Relaxed crystal structures

CsBiPtO3 (C2/m), relaxed in r2SCAN:
{"group": "C2/m", "cell": {"a": 9.763, "b": 8.863, "c": 6.981, "beta": 103.66}, "sites": [["Cs", "4h", 0, 0.2276, 0.5], ["Pt", "4g", 0, 0.1751, 0], ["Bi", "4i", 0.3205, 0, 0.9016], ["O", "4i", 0.0967, 0, 0.8941], ["O", "8j", 0.1018, 0.3376, 0.8883]]}

BiTaO4 (C2221), relaxed in r2SCAN:
{"group": "C222_1", "cell": {"a": 9.19, "b": 6.04, "c": 7.814}, "sites": [["Bi", "4b", 0, 0.0099, 0.25], ["Ta", "4a", 0.3525, 0, 0], ["O", "8c", 0.2393, 0.0699, 0.1829], ["O", "8c", 0.4674, 0.251, 0.9511]]}

Bi2GaReO8 (Pm), relaxed in r2SCAN:
{"group": "Pm", "cell": {"a": 4.078, "b": 8.989, "c": 5.34, "beta": 109.47}, "sites": [["Bi", "2c", 0, 0.1984, 0], ["Ga", "1a", 0.3332, 0, 0.6293], ["Re", "1b", 0.5806, 0.5, 0.4821], ["O", "1a", 0.1533, 0, 0.2638], ["O", "1a", 0.8642, 0, 0.73], ["O", "1b", 0.1552, 0.5, 0.4711], ["O", "1b", 0.8257, 0.5, 0.8189], ["O", "2c", 0.3989, 0.1816, 0.805], ["O", "2c", 0.6055, 0.3342, 0.3199]]}

LuBi2ReO8 (P1), relaxed in r2SCAN:
{"group": "P1", "cell": {"a": 5.601, "b": 6.419, "c": 6.459, "alpha": 98.3, "beta": 109.57, "gamma": 69.98}, "sites": [["Lu", "1a", 0, 0, 0], ["Bi", "1a", 0.3128, 0.4392, 0.1321], ["Bi", "1a", 0.6288, 0.5371, 0.8087], ["Re", "1a", 0.7678, 0.8641, 0.3678], ["O", "1a", 0.8089, 0.7469, 0.0462], ["O", "1a", 0.047, 0.2961, 0.9021], ["O", "1a", 0.6296, 0.2831, -0.0034], ["O", "1a", 0.2714, 0.6862, -0.0726], ["O", "1a", 0.035, -0.0536, 0.356], ["O", "1a", 0.7744, 0.971, 0.6357], ["O", "1a", 0.4367, 1.0136, 0.2252], ["O", "1a", 0.8192, 0.5893, 0.4032]]}

LuBi2ReO8 (Cm), relaxed in r2SCAN:
{"group": "Cm", "cell": {"a": 9.881, "b": 7.095, "c": 6.749, "beta": 100.81}, "sites": [["Lu", "2a", 0, 0, 0], ["Bi", "2a", 0.3834, 0, 0.1722], ["Bi", "2a", 0.6114, 0, 0.8646], ["Re", "2a", 0.8437, 0, 0.4122], ["O", "2a", 0.7885, 0, 0.0762], ["O", "2a", 0.2079, 0, 0.9716], ["O", "4b", -0.0065, 0.3108, 0.0036], ["O", "2a", 0.0053, 0, 0.3362], ["O", "2a", 0.9027, 0, 0.6767], ["O", "4b", 0.7495, 0.2067, 0.384]]}

LuBi2ReO8 (C2), relaxed in r2SCAN:
{"group": "C2", "cell": {"a": 9.821, "b": 7.051, "c": 7.405, "beta": 83.01}, "sites": [["Lu", "2a", 0, 0, 0], ["Bi", "4c", 0.3464, 0.005, 0.128], ["Re", "2b", 0, 0.1306, 0.5], ["O", "4c", 0.7807, 0.0012, 0.0644], ["O", "2a", 0, 0.3124, 0], ["O", "2a", 0, 0.6924, 0], ["O", "4c", 0.0288, 0.9909, 0.3037], ["O", "4c", 0.8599, 0.2716, 0.4872]]}

Bi2HfWO8 (C2), relaxed in r2SCAN:
{"group": "C2", "cell": {"a": 9.562, "b": 6.838, "c": 7.09, "beta": 85.29}, "sites": [["Hf", "2a", 0, 0, 0], ["Bi", "4c", 0.3454, 0.0093, 0.1437], ["W", "2b", 0, 0.1356, 0.5], ["O", "4c", 0.7887, -0.0117, 0.066], ["O", "2a", 0, 0.3089, 0], ["O", "2a", 0, 0.6982, 0], ["O", "4c", 0.0436, 0.9917, 0.2882], ["O", "4c", 0.8574, 0.2848, 0.4597]]}

Bi2AlReO8 (Pm), relaxed in r2SCAN:
{"group": "Pm", "cell": {"a": 4.707, "b": 8.792, "c": 5.054, "beta": 110.68}, "sites": [["Bi", "2c", 0, 0.1967, 0], ["Al", "1a", 0.3618, 0, 0.6467], ["Re", "1b", 0.4253, 0.5, 0.5305], ["O", "1a", 0.1816, 0, 0.2737], ["O", "1a", 0.7638, 0, 0.749], ["O", "1b", 0.0647, 0.5, 0.5391], ["O", "1b", 0.6887, 0.5, 0.8704], ["O", "2c", 0.2961, 0.1718, 0.79], ["O", "2c", 0.4639, 0.3374, 0.3484]]}

Bi2AlReO8 (Pm), relaxed in r2SCAN:
{"group": "Pm", "cell": {"a": 4.035, "b": 9.119, "c": 5.233, "beta": 110.24}, "sites": [["Bi", "2c", 0, 0.1948, 0], ["Al", "1a", 0.3405, 0, 0.6321], ["Re", "1b", 0.5919, 0.5, 0.4834], ["O", "1a", 0.1558, 0, 0.2713], ["O", "1a", 0.8538, 0, 0.7175], ["O", "1b", 0.1622, 0.5, 0.4741], ["O", "1b", 0.8406, 0.5, 0.8294], ["O", "2c", 0.3958, 0.1723, 0.8007], ["O", "2c", 0.6112, 0.3353, 0.3193]]}
